Relaxed crystal structures

Th3Si3BH2 (P-62m), relaxed in r2SCAN:
{"group": "P-62m", "cell": {"a": 6.954, "c": 4.032}, "sites": [["Th", "3g", 0.341, 0, 0.5], ["B", "1a", 0, 0, 0], ["Si", "3f", 0.6988, 0, 0], ["H", "2d", "1/3", "2/3", 0.5]]}

Th3Si3PH2 (P-62m), relaxed in r2SCAN:
{"group": "P-62m", "cell": {"a": 6.984, "c": 4.105}, "sites": [["Th", "3g", 0.3402, 0, 0.5], ["P", "1a", 0, 0, 0], ["Si", "3f", 0.671, 0, 0], ["H", "2d", "1/3", "2/3", 0.5]]}
